Relaxed structures from a DFT study of an adlayer of CHC on Pt(111)

They can include metastable forms and reference structures, such as a clean host or a free molecule. Learned potentials proposed many of the starting structures, and made any amorphous part.

A slab (C12H6Pt76), relaxed in rev-vdW-DF2 with the first 38 atoms held:
94
Lattice="12.1874 0 0 -6.0937 10.5546 0 0 0 25" pbc="T T F"
Pt 0 0 6
Pt 4.811 0.555 6
Pt 9.622 1.111 6
Pt 2.245 1.667 6
Pt 7.056 2.222 6
Pt -0.321 2.777 6
Pt 4.49 3.333 6
Pt 9.301 3.889 6
Pt 1.924 4.444 6
Pt 6.735 5 6
Pt -0.641 5.555 6
Pt 4.169 6.111 6
Pt -3.207 6.666 6
Pt 1.604 7.222 6
Pt 6.414 7.777 6
Pt -0.962 8.333 6
Pt 3.849 8.888 6
Pt -3.528 9.444 6
Pt 1.283 9.999 6
Pt 3.207 0.37 8.283
Pt 8.018 0.926 8.283
Pt 0.641 1.481 8.283
Pt 5.452 2.037 8.283
Pt 10.263 2.592 8.283
Pt 2.886 3.148 8.283
Pt 7.697 3.703 8.283
Pt 0.321 4.259 8.283
Pt 5.132 4.814 8.283
Pt -2.245 5.37 8.283
Pt 2.566 5.925 8.283
Pt 7.377 6.481 8.283
Pt 0 7.036 8.283
Pt 4.811 7.592 8.283
Pt -2.566 8.147 8.283
Pt 2.245 8.703 8.283
Pt -5.132 9.258 8.283
Pt -0.321 9.814 8.283
Pt 4.49 10.369 8.283
Pt 1.594 0.178 10.53
Pt 1.25 2.979 10.519
Pt -4.136 7.935 10.539
Pt 5.471 9.063 10.537
Pt 6.412 0.796 10.589
Pt 11.196 1.234 10.639
Pt 3.857 1.887 10.565
Pt 8.633 2.379 10.614
Pt 6.067 3.499 10.62
Pt -1.312 4.063 10.566
Pt 3.49 4.624 10.579
Pt 8.322 5.185 10.571
Pt 0.916 5.792 10.596
Pt 5.729 6.292 10.572
Pt -1.64 6.861 10.56
Pt 3.143 7.43 10.557
Pt 0.668 8.539 10.587
Pt -1.869 9.64 10.584
Pt 2.876 10.204 10.562
Pt 2.2 1.705 12.763
Pt -0.344 2.694 12.841
Pt 9.41 3.776 12.812
Pt 6.701 4.989 12.831
Pt 4.131 6.247 12.798
Pt 6.472 7.648 12.787
Pt -0.82 8.408 12.841
Pt 3.975 8.896 12.785
Pt -3.424 9.421 12.785
Pt 1.207 10.299 12.846
Pt 4.713 0.562 12.873
Pt 1.648 4.483 12.855
Pt -0.815 5.585 12.862
Pt 0.075 0.02 13.099
Pt 9.702 0.973 13.19
Pt 4.286 3.495 13.157
Pt 7.171 2.451 13.585
Pt 1.602 7.213 13.942
Pt -3.244 6.853 13.992
C -4.938 9.193 14.038
C 3.128 4.87 14.066
C 2.466 9.043 14.071
C 8.177 5.006 14.175
C 5.346 2.144 14.284
C -1.261 6.882 14.292
C 2.489 10.364 14.526
C 8.375 3.708 14.655
C 3.157 6.109 14.713
C 7.341 7.977 14.725
C 4.636 1.149 14.805
C -0.207 7.671 14.78
H 8.334 0.202 15.517
H 8.831 3.384 15.594
H 3.702 6.401 15.614
H 6.825 7.675 15.64
H -0.266 8.343 15.642
H 4.148 0.782 15.702

A slab (C12H6Pt76), relaxed in rev-vdW-DF2 with the first 38 atoms held:
94
Lattice="12.1874 0 0 -6.0937 10.5546 0 0 0 25" pbc="T T F"
Pt 0 0 6
Pt 4.811 0.555 6
Pt 9.622 1.111 6
Pt 2.245 1.667 6
Pt 7.056 2.222 6
Pt -0.321 2.777 6
Pt 4.49 3.333 6
Pt 9.301 3.889 6
Pt 1.924 4.444 6
Pt 6.735 5 6
Pt -0.641 5.555 6
Pt 4.169 6.111 6
Pt -3.207 6.666 6
Pt 1.604 7.222 6
Pt 6.414 7.777 6
Pt -0.962 8.333 6
Pt 3.849 8.888 6
Pt -3.528 9.444 6
Pt 1.283 9.999 6
Pt 3.207 0.37 8.283
Pt 8.018 0.926 8.283
Pt 0.641 1.481 8.283
Pt 5.452 2.037 8.283
Pt 10.263 2.592 8.283
Pt 2.886 3.148 8.283
Pt 7.697 3.703 8.283
Pt 0.321 4.259 8.283
Pt 5.132 4.814 8.283
Pt -2.245 5.37 8.283
Pt 2.566 5.925 8.283
Pt 7.377 6.481 8.283
Pt 0 7.036 8.283
Pt 4.811 7.592 8.283
Pt -2.566 8.147 8.283
Pt 2.245 8.703 8.283
Pt -5.132 9.258 8.283
Pt -0.321 9.814 8.283
Pt 4.49 10.369 8.283
Pt 1.572 0.125 10.534
Pt 11.272 1.259 10.54
Pt 3.854 1.827 10.538
Pt 1.295 2.961 10.527
Pt -1.295 4.066 10.519
Pt 8.296 5.223 10.542
Pt -1.644 6.892 10.521
Pt 8.627 2.401 10.579
Pt 6.075 3.478 10.576
Pt 3.507 4.582 10.62
Pt 0.983 5.738 10.571
Pt 5.734 6.305 10.593
Pt 3.164 7.393 10.613
Pt -4.168 7.939 10.583
Pt 0.666 8.547 10.604
Pt 5.457 9.06 10.611
Pt -1.893 9.649 10.628
Pt 2.908 10.18 10.552
Pt 6.461 0.75 10.681
Pt 2.244 1.55 12.721
Pt 9.394 4.01 12.718
Pt -0.728 5.655 12.718
Pt 9.79 1.186 12.767
Pt -0.361 2.913 12.798
Pt 6.622 4.944 12.841
Pt -3.512 9.412 12.832
Pt 4.025 6.025 12.872
Pt 6.396 7.635 12.891
Pt -0.934 8.497 12.884
Pt 3.835 8.687 12.883
Pt 4.805 0.555 12.951
Pt 4.325 3.365 12.956
Pt 1.477 10.128 13.041
Pt 1.501 7.171 13.145
Pt 1.84 4.422 13.167
Pt 7.382 2.344 13.413
Pt -0.023 0.111 13.923
Pt -3.209 6.812 14.016
C 0.919 1.889 14.143
C 5.664 2.032 14.147
C 8.124 4.993 14.165
C -1.182 6.868 14.229
C -4.924 9.09 14.216
C 4.11 10.38 14.163
C 0.83 3.242 14.521
C 0.011 7.547 14.54
C 2.919 9.711 14.489
C 4.398 2.014 14.563
C 8.409 3.69 14.573
C 7.39 7.836 14.815
H 2.653 9.246 15.444
H 3.794 1.897 15.456
H 8.929 3.351 15.473
H 0.442 3.659 15.455
H 0.266 8.065 15.471
H 6.892 7.477 15.72

A slab (C12H6Pt76), relaxed in rev-vdW-DF2 with the first 38 atoms held:
94
Lattice="12.1874 0 0 -6.0937 10.5546 0 0 0 25" pbc="T T F"
Pt 0 0 6
Pt 4.811 0.555 6
Pt 9.622 1.111 6
Pt 2.245 1.667 6
Pt 7.056 2.222 6
Pt -0.321 2.777 6
Pt 4.49 3.333 6
Pt 9.301 3.889 6
Pt 1.924 4.444 6
Pt 6.735 5 6
Pt -0.641 5.555 6
Pt 4.169 6.111 6
Pt -3.207 6.666 6
Pt 1.604 7.222 6
Pt 6.414 7.777 6
Pt -0.962 8.333 6
Pt 3.849 8.888 6
Pt -3.528 9.444 6
Pt 1.283 9.999 6
Pt 3.207 0.37 8.283
Pt 8.018 0.926 8.283
Pt 0.641 1.481 8.283
Pt 5.452 2.037 8.283
Pt 10.263 2.592 8.283
Pt 2.886 3.148 8.283
Pt 7.697 3.703 8.283
Pt 0.321 4.259 8.283
Pt 5.132 4.814 8.283
Pt -2.245 5.37 8.283
Pt 2.566 5.925 8.283
Pt 7.377 6.481 8.283
Pt 0 7.036 8.283
Pt 4.811 7.592 8.283
Pt -2.566 8.147 8.283
Pt 2.245 8.703 8.283
Pt -5.132 9.258 8.283
Pt -0.321 9.814 8.283
Pt 4.49 10.369 8.283
Pt 1.302 2.939 10.54
Pt -1.3 4.049 10.521
Pt 8.309 5.225 10.541
Pt -1.642 6.875 10.519
Pt 1.581 0.136 10.554
Pt 11.266 1.253 10.557
Pt 3.871 1.821 10.552
Pt 8.625 2.401 10.57
Pt 6.092 3.487 10.563
Pt 3.502 4.581 10.598
Pt 0.98 5.725 10.567
Pt 5.736 6.31 10.583
Pt 3.162 7.389 10.613
Pt -4.167 7.945 10.581
Pt 0.671 8.54 10.605
Pt 5.455 9.067 10.611
Pt -1.891 9.633 10.622
Pt 2.907 10.182 10.557
Pt 6.464 0.747 10.661
Pt 9.371 3.984 12.738
Pt -0.724 5.598 12.718
Pt 9.734 1.22 12.782
Pt 2.334 1.558 12.775
Pt -0.359 2.893 12.802
Pt 6.666 4.997 12.828
Pt -3.508 9.405 12.833
Pt 4.854 0.457 12.932
Pt 4.461 3.366 12.908
Pt 4.055 6.014 12.86
Pt 6.381 7.665 12.882
Pt -0.941 8.407 12.86
Pt 3.813 8.686 12.886
Pt 1.468 10.124 13.035
Pt 1.912 4.341 13.117
Pt 1.515 7.108 13.132
Pt 7.237 2.356 13.441
Pt -0.019 0.106 13.9
Pt -3.207 6.779 14.034
C 0.944 1.868 14.14
C 4.105 10.395 14.144
C 5.408 2.155 14.208
C 8.126 4.965 14.193
C -1.174 6.814 14.234
C -4.923 9.084 14.211
C 0.861 3.224 14.501
C 0.028 7.486 14.525
C 2.919 9.725 14.486
C 8.352 3.64 14.578
C 4.831 1.135 14.839
C 7.392 7.829 14.812
H 0.497 3.665 15.433
H 0.288 8.022 15.445
H 2.656 9.268 15.446
H 8.863 3.274 15.473
H 6.883 7.473 15.712
H 4.465 0.766 15.791

A slab (C14H7Pt76), relaxed in rev-vdW-DF2 with the first 38 atoms held:
97
Lattice="12.1874 0 0 -6.0937 10.5546 0 0 0 25" pbc="T T F"
Pt 0 0 6
Pt 4.811 0.555 6
Pt 9.622 1.111 6
Pt 2.245 1.667 6
Pt 7.056 2.222 6
Pt -0.321 2.777 6
Pt 4.49 3.333 6
Pt 9.301 3.889 6
Pt 1.924 4.444 6
Pt 6.735 5 6
Pt -0.641 5.555 6
Pt 4.169 6.111 6
Pt -3.207 6.666 6
Pt 1.604 7.222 6
Pt 6.414 7.777 6
Pt -0.962 8.333 6
Pt 3.849 8.888 6
Pt -3.528 9.444 6
Pt 1.283 9.999 6
Pt 3.207 0.37 8.283
Pt 8.018 0.926 8.283
Pt 0.641 1.481 8.283
Pt 5.452 2.037 8.283
Pt 10.263 2.592 8.283
Pt 2.886 3.148 8.283
Pt 7.697 3.703 8.283
Pt 0.321 4.259 8.283
Pt 5.132 4.814 8.283
Pt -2.245 5.37 8.283
Pt 2.566 5.925 8.283
Pt 7.377 6.481 8.283
Pt 0 7.036 8.283
Pt 4.811 7.592 8.283
Pt -2.566 8.147 8.283
Pt 2.245 8.703 8.283
Pt -5.132 9.258 8.283
Pt -0.321 9.814 8.283
Pt 4.49 10.369 8.283
Pt 1.62 0.184 10.531
Pt 1.272 2.97 10.53
Pt -1.635 6.893 10.544
Pt 5.464 9.035 10.53
Pt 6.432 0.802 10.603
Pt 11.21 1.242 10.64
Pt 3.815 1.887 10.644
Pt 8.646 2.389 10.613
Pt 6.065 3.468 10.607
Pt -1.299 4.077 10.553
Pt 3.522 4.591 10.559
Pt 8.295 5.201 10.559
Pt 0.93 5.795 10.568
Pt 5.724 6.244 10.588
Pt 3.161 7.398 10.558
Pt -4.127 7.95 10.568
Pt 0.698 8.558 10.596
Pt -1.842 9.678 10.603
Pt 2.907 10.228 10.575
Pt 9.373 3.911 12.742
Pt -0.394 2.905 12.798
Pt 1.811 4.546 12.773
Pt -0.737 5.681 12.81
Pt 4.135 6.123 12.844
Pt 6.475 7.498 12.78
Pt -0.801 8.503 12.848
Pt 3.896 8.837 12.754
Pt -3.347 9.468 12.808
Pt 1.321 10.362 12.845
Pt 4.784 0.715 12.91
Pt 6.613 4.814 12.888
Pt 6.147 10.364 12.909
Pt 2.077 1.67 13.005
Pt 9.787 0.93 13.82
Pt 7.462 2.399 13.812
Pt 4.125 3.287 13.796
Pt -3.236 6.888 13.943
Pt 1.536 7.2 13.904
C -4.896 9.084 13.956
C 8.164 5.058 14.144
C 2.42 8.973 14.077
C -0.469 1.275 14.179
C 3.104 4.9 14.254
C -1.268 6.935 14.261
C 5.713 1.958 14.438
C 0.64 2.074 14.453
C 8.512 3.851 14.733
C 7.334 7.919 14.706
C 2.411 10.194 14.734
C 3.093 6.19 14.769
C -0.232 7.723 14.777
C 4.52 1.521 14.861
H 0.877 2.659 15.345
H 9.1 3.674 15.636
H 3.641 6.572 15.633
H 6.828 7.644 15.634
H 4.01 1.085 15.714
H -0.274 8.367 15.66
H 1.968 10.422 15.708

A slab (C14H7Pt76), relaxed in rev-vdW-DF2 with the first 38 atoms held:
97
Lattice="12.1874 0 0 -6.0937 10.5546 0 0 0 25" pbc="T T F"
Pt 0 0 6
Pt 4.811 0.555 6
Pt 9.622 1.111 6
Pt 2.245 1.667 6
Pt 7.056 2.222 6
Pt -0.321 2.777 6
Pt 4.49 3.333 6
Pt 9.301 3.889 6
Pt 1.924 4.444 6
Pt 6.735 5 6
Pt -0.641 5.555 6
Pt 4.169 6.111 6
Pt -3.207 6.666 6
Pt 1.604 7.222 6
Pt 6.414 7.777 6
Pt -0.962 8.333 6
Pt 3.849 8.888 6
Pt -3.528 9.444 6
Pt 1.283 9.999 6
Pt 3.207 0.37 8.283
Pt 8.018 0.926 8.283
Pt 0.641 1.481 8.283
Pt 5.452 2.037 8.283
Pt 10.263 2.592 8.283
Pt 2.886 3.148 8.283
Pt 7.697 3.703 8.283
Pt 0.321 4.259 8.283
Pt 5.132 4.814 8.283
Pt -2.245 5.37 8.283
Pt 2.566 5.925 8.283
Pt 7.377 6.481 8.283
Pt 0 7.036 8.283
Pt 4.811 7.592 8.283
Pt -2.566 8.147 8.283
Pt 2.245 8.703 8.283
Pt -5.132 9.258 8.283
Pt -0.321 9.814 8.283
Pt 4.49 10.369 8.283
Pt 1.603 0.191 10.529
Pt 1.286 2.973 10.523
Pt 3.553 4.586 10.548
Pt 5.462 9.018 10.53
Pt 6.435 0.785 10.623
Pt 11.212 1.228 10.634
Pt 3.827 1.887 10.65
Pt 8.663 2.373 10.604
Pt 6.088 3.453 10.607
Pt -1.287 4.091 10.582
Pt 8.324 5.177 10.572
Pt 0.947 5.789 10.556
Pt 5.753 6.231 10.585
Pt -1.63 6.891 10.555
Pt 3.165 7.372 10.554
Pt -4.13 7.933 10.551
Pt 0.673 8.542 10.602
Pt -1.881 9.692 10.574
Pt 2.893 10.204 10.592
Pt 1.882 4.564 12.745
Pt 3.853 8.757 12.743
Pt -0.341 2.884 12.782
Pt 9.384 3.819 12.783
Pt -0.705 5.606 12.829
Pt 6.505 7.469 12.778
Pt -0.898 8.424 12.827
Pt -3.407 9.457 12.782
Pt 4.751 0.65 12.916
Pt 6.68 4.771 12.89
Pt 4.234 6.059 12.857
Pt 1.244 10.244 12.867
Pt 6.105 10.319 12.924
Pt 2.098 1.655 12.987
Pt 9.8 0.951 13.759
Pt 7.46 2.323 13.847
Pt 4.125 3.251 13.85
Pt 1.586 7.271 13.891
Pt -3.205 6.861 13.95
C -4.915 9.047 13.978
C 2.853 9.752 14.147
C -0.445 1.267 14.154
C 8.212 5.02 14.176
C 3.142 4.912 14.259
C -1.247 7.065 14.264
C 0.672 2.05 14.444
C 5.708 1.887 14.462
C 3.136 6.216 14.744
C -0.084 6.46 14.745
C 7.341 7.87 14.711
C 1.755 9.134 14.725
C 8.506 3.797 14.766
C 4.511 1.457 14.874
H 0.912 2.627 15.341
H -0.008 5.79 15.608
H 3.667 6.599 15.62
H 6.832 7.57 15.629
H 1.222 9.419 15.636
H 3.998 1.005 15.717
H 9.067 3.604 15.684

A slab (C14H7Pt76), relaxed in rev-vdW-DF2 with the first 38 atoms held:
97
Lattice="12.1874 0 0 -6.0937 10.5546 0 0 0 25" pbc="T T F"
Pt 0 0 6
Pt 4.811 0.555 6
Pt 9.622 1.111 6
Pt 2.245 1.667 6
Pt 7.056 2.222 6
Pt -0.321 2.777 6
Pt 4.49 3.333 6
Pt 9.301 3.889 6
Pt 1.924 4.444 6
Pt 6.735 5 6
Pt -0.641 5.555 6
Pt 4.169 6.111 6
Pt -3.207 6.666 6
Pt 1.604 7.222 6
Pt 6.414 7.777 6
Pt -0.962 8.333 6
Pt 3.849 8.888 6
Pt -3.528 9.444 6
Pt 1.283 9.999 6
Pt 3.207 0.37 8.283
Pt 8.018 0.926 8.283
Pt 0.641 1.481 8.283
Pt 5.452 2.037 8.283
Pt 10.263 2.592 8.283
Pt 2.886 3.148 8.283
Pt 7.697 3.703 8.283
Pt 0.321 4.259 8.283
Pt 5.132 4.814 8.283
Pt -2.245 5.37 8.283
Pt 2.566 5.925 8.283
Pt 7.377 6.481 8.283
Pt 0 7.036 8.283
Pt 4.811 7.592 8.283
Pt -2.566 8.147 8.283
Pt 2.245 8.703 8.283
Pt -5.132 9.258 8.283
Pt -0.321 9.814 8.283
Pt 4.49 10.369 8.283
Pt 1.609 0.185 10.542
Pt 1.26 2.974 10.527
Pt -1.326 4.092 10.514
Pt -1.633 6.891 10.548
Pt 6.432 0.795 10.603
Pt 11.205 1.24 10.645
Pt 8.637 2.379 10.604
Pt 6.053 3.461 10.6
Pt 3.512 4.585 10.561
Pt 8.276 5.205 10.557
Pt 0.936 5.785 10.581
Pt 5.712 6.238 10.584
Pt 3.165 7.391 10.553
Pt -4.129 7.947 10.562
Pt 0.7 8.551 10.591
Pt 5.487 9.046 10.572
Pt -1.841 9.673 10.601
Pt 2.917 10.212 10.572
Pt 3.806 1.886 10.652
Pt 9.367 3.902 12.716
Pt -0.396 2.869 12.759
Pt 1.792 4.487 12.807
Pt -0.726 5.645 12.802
Pt 4.117 6.086 12.846
Pt 6.48 7.439 12.786
Pt -0.788 8.466 12.848
Pt 3.896 8.795 12.759
Pt -3.335 9.413 12.794
Pt 1.334 10.322 12.834
Pt 4.791 0.674 12.901
Pt 6.587 4.774 12.898
Pt 2.067 1.627 12.974
Pt 6.149 10.274 13.024
Pt 9.781 0.93 13.767
Pt 7.449 2.367 13.772
Pt 4.085 3.226 13.821
Pt -3.205 6.812 13.939
Pt 1.554 7.181 13.918
C -4.846 8.951 13.953
C 8.16 5 14.134
C 2.439 8.956 14.094
C -0.555 1.538 14.194
C 3.094 4.859 14.266
C -1.243 6.889 14.263
C 5.709 1.931 14.425
C 0.749 1.11 14.475
C 8.508 3.79 14.715
C 7.373 7.808 14.73
C 2.432 10.191 14.726
C 3.102 6.152 14.773
C -0.22 7.689 14.783
C 4.536 1.459 14.862
H 1.134 0.763 15.441
H 9.104 3.601 15.61
H 3.659 6.529 15.634
H 6.85 7.539 15.648
H 4.051 1.013 15.724
H -0.277 8.333 15.665
H 1.984 10.435 15.693

A slab (C14H7Pt76), relaxed in rev-vdW-DF2 with the first 38 atoms held:
97
Lattice="12.1874 0 0 -6.0937 10.5546 0 0 0 25" pbc="T T F"
Pt 0 0 6
Pt 4.811 0.555 6
Pt 9.622 1.111 6
Pt 2.245 1.667 6
Pt 7.056 2.222 6
Pt -0.321 2.777 6
Pt 4.49 3.333 6
Pt 9.301 3.889 6
Pt 1.924 4.444 6
Pt 6.735 5 6
Pt -0.641 5.555 6
Pt 4.169 6.111 6
Pt -3.207 6.666 6
Pt 1.604 7.222 6
Pt 6.414 7.777 6
Pt -0.962 8.333 6
Pt 3.849 8.888 6
Pt -3.528 9.444 6
Pt 1.283 9.999 6
Pt 3.207 0.37 8.283
Pt 8.018 0.926 8.283
Pt 0.641 1.481 8.283
Pt 5.452 2.037 8.283
Pt 10.263 2.592 8.283
Pt 2.886 3.148 8.283
Pt 7.697 3.703 8.283
Pt 0.321 4.259 8.283
Pt 5.132 4.814 8.283
Pt -2.245 5.37 8.283
Pt 2.566 5.925 8.283
Pt 7.377 6.481 8.283
Pt 0 7.036 8.283
Pt 4.811 7.592 8.283
Pt -2.566 8.147 8.283
Pt 2.245 8.703 8.283
Pt -5.132 9.258 8.283
Pt -0.321 9.814 8.283
Pt 4.49 10.369 8.283
Pt 8.342 5.195 10.534
Pt 5.746 6.329 10.547
Pt -4.138 7.958 10.543
Pt 2.876 10.167 10.538
Pt 1.565 0.196 10.574
Pt 6.387 0.788 10.585
Pt 11.193 1.241 10.626
Pt 3.829 1.888 10.605
Pt 8.625 2.357 10.614
Pt 1.255 2.97 10.552
Pt 6.063 3.496 10.576
Pt -1.287 4.023 10.599
Pt 3.503 4.621 10.586
Pt 0.914 5.788 10.575
Pt -1.642 6.861 10.554
Pt 3.151 7.404 10.552
Pt 0.631 8.519 10.582
Pt 5.48 9.094 10.579
Pt -1.912 9.652 10.626
Pt 6.713 5.027 12.746
Pt 2.353 1.707 12.808
Pt 9.368 3.855 12.779
Pt 1.693 4.473 12.814
Pt -0.787 5.579 12.843
Pt 4.178 6.207 12.794
Pt 6.475 7.712 12.815
Pt 3.924 8.828 12.798
Pt -3.523 9.431 12.818
Pt 1.168 10.163 12.795
Pt 4.727 0.496 12.934
Pt -0.445 2.715 12.923
Pt -0.95 8.376 12.885
Pt 9.587 0.942 13.03
Pt 4.331 3.534 13.211
Pt 7.114 2.412 13.34
Pt 5.893 10.409 13.816
Pt 1.566 7.225 13.918
Pt -3.227 6.731 13.993
C 0.996 1.632 14.136
C 2.46 9.024 14.117
C 8.107 4.921 14.169
C 2.636 5.568 14.171
C -4.891 9.067 14.218
C 5.357 2.111 14.255
C -1.255 6.823 14.312
C 3.881 5.045 14.54
C 2.416 10.375 14.474
C 8.261 3.592 14.567
C -0.155 1.698 14.816
C -0.228 7.637 14.805
C 7.413 7.8 14.798
C 4.875 1.056 14.889
H 8.223 0.271 15.43
H 8.692 3.198 15.493
H 4.435 5.179 15.472
H 6.859 7.429 15.664
H -0.291 8.285 15.684
H 4.533 0.644 15.831
H -0.549 1.973 15.789

A slab (C16H8Pt76), relaxed in rev-vdW-DF2 with the first 38 atoms held:
100
Lattice="12.1874 0 0 -6.0937 10.5546 0 0 0 25" pbc="T T F"
Pt 0 0 6
Pt 4.811 0.555 6
Pt 9.622 1.111 6
Pt 2.245 1.667 6
Pt 7.056 2.222 6
Pt -0.321 2.777 6
Pt 4.49 3.333 6
Pt 9.301 3.889 6
Pt 1.924 4.444 6
Pt 6.735 5 6
Pt -0.641 5.555 6
Pt 4.169 6.111 6
Pt -3.207 6.666 6
Pt 1.604 7.222 6
Pt 6.414 7.777 6
Pt -0.962 8.333 6
Pt 3.849 8.888 6
Pt -3.528 9.444 6
Pt 1.283 9.999 6
Pt 3.207 0.37 8.283
Pt 8.018 0.926 8.283
Pt 0.641 1.481 8.283
Pt 5.452 2.037 8.283
Pt 10.263 2.592 8.283
Pt 2.886 3.148 8.283
Pt 7.697 3.703 8.283
Pt 0.321 4.259 8.283
Pt 5.132 4.814 8.283
Pt -2.245 5.37 8.283
Pt 2.566 5.925 8.283
Pt 7.377 6.481 8.283
Pt 0 7.036 8.283
Pt 4.811 7.592 8.283
Pt -2.566 8.147 8.283
Pt 2.245 8.703 8.283
Pt -5.132 9.258 8.283
Pt -0.321 9.814 8.283
Pt 4.49 10.369 8.283
Pt 6.418 0.786 10.543
Pt 1.273 2.938 10.533
Pt 3.14 7.418 10.518
Pt 2.915 10.18 10.511
Pt 1.57 0.197 10.593
Pt 11.218 1.252 10.625
Pt 3.834 1.897 10.6
Pt 8.653 2.387 10.597
Pt 6.046 3.501 10.573
Pt -1.254 4.061 10.597
Pt 3.519 4.61 10.587
Pt 8.281 5.189 10.57
Pt 0.927 5.776 10.592
Pt 5.698 6.318 10.644
Pt -1.671 6.851 10.584
Pt -4.202 7.935 10.602
Pt 0.617 8.519 10.576
Pt 5.491 9.078 10.583
Pt -1.939 9.643 10.584
Pt 1.267 10.133 12.733
Pt 4.866 0.617 12.818
Pt 9.466 3.911 12.75
Pt 1.736 4.372 12.772
Pt 6.703 4.908 12.794
Pt 3.657 6.285 12.829
Pt 3.992 8.904 12.791
Pt -3.531 9.47 12.787
Pt 2.521 1.771 12.917
Pt -0.37 2.721 12.929
Pt -0.624 5.668 12.907
Pt -1.011 8.473 12.882
Pt 9.713 0.971 13.007
Pt 6.382 7.588 13.094
Pt 7.221 2.332 13.187
C 5.317 6.05 13.865
Pt 6.011 10.457 13.855
Pt -3.236 6.699 13.981
Pt 1.375 7.501 14.021
C 2.552 9.155 14.142
C 1.105 1.649 14.175
C 8.226 4.823 14.157
C 5.655 1.772 14.272
C -1.3 6.893 14.316
C -4.789 9.102 14.27
C 2.736 4.963 14.363
C 8.357 3.475 14.503
C 2.498 10.515 14.456
Pt 4.05 3.489 14.564
C 5.453 4.956 14.723
C -0.058 1.782 14.825
C 2.696 6.268 14.848
C -0.428 7.836 14.863
C 7.548 7.869 14.909
H 8.222 0.432 15.372
C 5.056 1.944 15.426
H 8.807 3.037 15.399
H 6.167 4.941 15.555
H 3.329 6.602 15.678
H -0.594 8.476 15.733
H -0.459 2.057 15.796
H 7.107 7.585 15.87
H 4.896 1.503 16.404

A slab (C16H8Pt76), relaxed in rev-vdW-DF2 with the first 38 atoms held:
100
Lattice="12.1874 0 0 -6.0937 10.5546 0 0 0 25" pbc="T T F"
Pt 0 0 6
Pt 4.811 0.555 6
Pt 9.622 1.111 6
Pt 2.245 1.667 6
Pt 7.056 2.222 6
Pt -0.321 2.777 6
Pt 4.49 3.333 6
Pt 9.301 3.889 6
Pt 1.924 4.444 6
Pt 6.735 5 6
Pt -0.641 5.555 6
Pt 4.169 6.111 6
Pt -3.207 6.666 6
Pt 1.604 7.222 6
Pt 6.414 7.777 6
Pt -0.962 8.333 6
Pt 3.849 8.888 6
Pt -3.528 9.444 6
Pt 1.283 9.999 6
Pt 3.207 0.37 8.283
Pt 8.018 0.926 8.283
Pt 0.641 1.481 8.283
Pt 5.452 2.037 8.283
Pt 10.263 2.592 8.283
Pt 2.886 3.148 8.283
Pt 7.697 3.703 8.283
Pt 0.321 4.259 8.283
Pt 5.132 4.814 8.283
Pt -2.245 5.37 8.283
Pt 2.566 5.925 8.283
Pt 7.377 6.481 8.283
Pt 0 7.036 8.283
Pt 4.811 7.592 8.283
Pt -2.566 8.147 8.283
Pt 2.245 8.703 8.283
Pt -5.132 9.258 8.283
Pt -0.321 9.814 8.283
Pt 4.49 10.369 8.283
Pt 6.457 0.775 10.54
Pt 5.706 6.278 10.545
Pt 2.929 10.185 10.517
Pt 1.598 0.209 10.594
Pt 3.858 1.898 10.57
Pt 8.662 2.371 10.581
Pt 1.239 2.936 10.553
Pt 6.059 3.495 10.593
Pt -1.292 4.046 10.602
Pt 3.498 4.596 10.587
Pt 8.266 5.192 10.575
Pt 0.889 5.763 10.568
Pt -1.674 6.833 10.57
Pt 3.14 7.35 10.599
Pt -4.156 7.956 10.566
Pt 0.655 8.498 10.567
Pt 5.468 9.102 10.589
Pt -1.894 9.662 10.562
Pt 11.239 1.303 10.784
Pt 9.312 3.826 12.729
Pt 1.757 4.424 12.74
Pt 4.933 0.654 12.801
Pt 2.527 1.753 12.847
Pt 6.67 4.947 12.843
Pt 6.331 7.583 12.757
Pt -0.901 8.486 12.81
Pt 3.811 8.792 12.807
Pt -3.412 9.449 12.816
Pt 1.278 10.098 12.753
Pt -0.969 5.735 12.883
Pt 3.795 6.164 12.905
Pt 9.618 0.931 13.112
Pt 6.029 10.445 13.212
Pt -0.484 2.831 13.313
Pt 7.188 2.36 13.459
Pt -3.345 6.831 14.008
C -4.956 9.051 13.982
C 1.092 1.554 14.076
C 5.176 5.1 14.072
C 8.187 4.925 14.203
C 0.776 5.292 14.248
C 5.542 1.766 14.304
Pt 3.751 3.577 14.32
C -1.403 7.129 14.298
Pt 1.555 7.148 14.341
C 2.424 8.998 14.262
C -0.316 4.486 14.541
C 2.455 10.365 14.526
C 8.341 3.604 14.622
C 7.232 7.879 14.721
C -0.031 1.336 14.766
C -0.302 7.811 14.847
C 4.238 5.528 14.928
C 4.641 2.106 15.254
H 8.224 0.301 15.452
H 8.857 3.231 15.513
H -0.903 4.514 15.466
H 6.67 7.619 15.622
H -0.443 8.582 15.615
H -0.393 1.259 15.786
H 4.071 6.041 15.869
H 4.36 1.628 16.194
